Relaxed point defects in CaLaPd6 (P4/mmm)

Each is one defect in a periodic cell, named by the atoms that it adds and removes. Nearby atoms may have rearranged, and its site needn't be the most stable one. Unless it was free, the lattice is the bulk crystal's, which may come from another functional.

One interstitial C atom (CCa10La10Pd60), relaxed in r2SCAN with the lattice free:
81
Lattice="8.3307 -4.1654 0 4.1654 8.3307 0 0 0 16.5188" pbc="T T T"
Pd 6.293 -2.08 2.006
Ca 4.23 -0.025 2.017
Ca 8.3 0.054 2.017
Pd 6.236 2.109 2.006
Pd 10.418 2.069 2.006
Ca 12.473 4.132 2.017
Ca 4.222 4.228 2.017
Ca 8.347 4.18 1.97
Pd 6.277 6.291 2.006
Pd 2.099 2.097 2.056
Pd 8.342 -2.071 4.028
Pd 2.102 0.009 4.028
Pd 4.188 2.1 4.028
Pd 2.096 4.185 4.028
Pd 4.187 -2.081 4.05
Pd 6.265 0.015 4.062
Pd 8.342 2.11 4.05
Pd 6.278 4.185 4.05
Pd 10.417 4.175 4.05
Pd 4.182 6.263 4.062
La 0.016 0.019 6.103
La 4.178 0.014 6.103
La 8.352 0.015 6.103
Pd 2.099 2.097 6.144
La 4.183 4.176 6.103
La 8.347 4.18 6.119
Pd 6.267 -2.066 6.153
Pd 6.263 2.095 6.153
Pd 10.432 2.096 6.153
Pd 6.262 6.264 6.153
Pd 4.178 -2.064 8.248
Pd 8.352 -2.065 8.248
Pd 2.096 0.019 8.248
Pd 6.265 0.015 8.248
Pd 4.178 2.094 8.248
Pd 8.351 2.093 8.248
Pd 2.103 4.176 8.248
Pd 6.26 4.176 8.248
Pd 10.435 4.184 8.248
Pd 4.182 6.263 8.248
Pd 6.267 -2.066 10.343
Pd 6.263 2.095 10.343
Pd 10.432 2.096 10.343
Pd 6.262 6.264 10.343
La 0.016 0.019 10.393
La 4.178 0.014 10.393
La 8.352 0.015 10.393
Pd 2.099 2.097 10.352
La 4.183 4.176 10.393
La 8.347 4.18 10.377
Pd 4.187 -2.081 12.445
Pd 6.265 0.015 12.434
Pd 8.342 2.11 12.445
Pd 6.278 4.185 12.445
Pd 10.417 4.175 12.445
Pd 4.182 6.263 12.434
Pd 8.342 -2.071 12.468
Pd 2.102 0.009 12.468
Pd 4.188 2.1 12.468
Pd 2.096 4.185 12.468
Pd 2.099 2.097 14.44
Pd 6.293 -2.08 14.49
Ca 4.23 -0.025 14.479
Ca 8.3 0.054 14.479
Pd 6.236 2.109 14.49
Pd 10.418 2.069 14.49
Ca 12.473 4.132 14.479
Ca 4.222 4.228 14.479
Ca 8.347 4.18 14.525
Pd 6.277 6.291 14.49
Pd 4.182 -2.051 16.507
Pd 8.333 -2.071 16.507
Pd 2.102 0 16.507
Pd 6.265 0.015 16.507
C 2.099 2.097 16.507
Pd 4.197 2.1 16.507
Pd 8.348 2.08 16.507
Pd 2.097 4.195 16.507
Pd 6.248 4.18 16.507
Pd 10.447 4.18 16.507
Pd 4.182 6.263 16.507
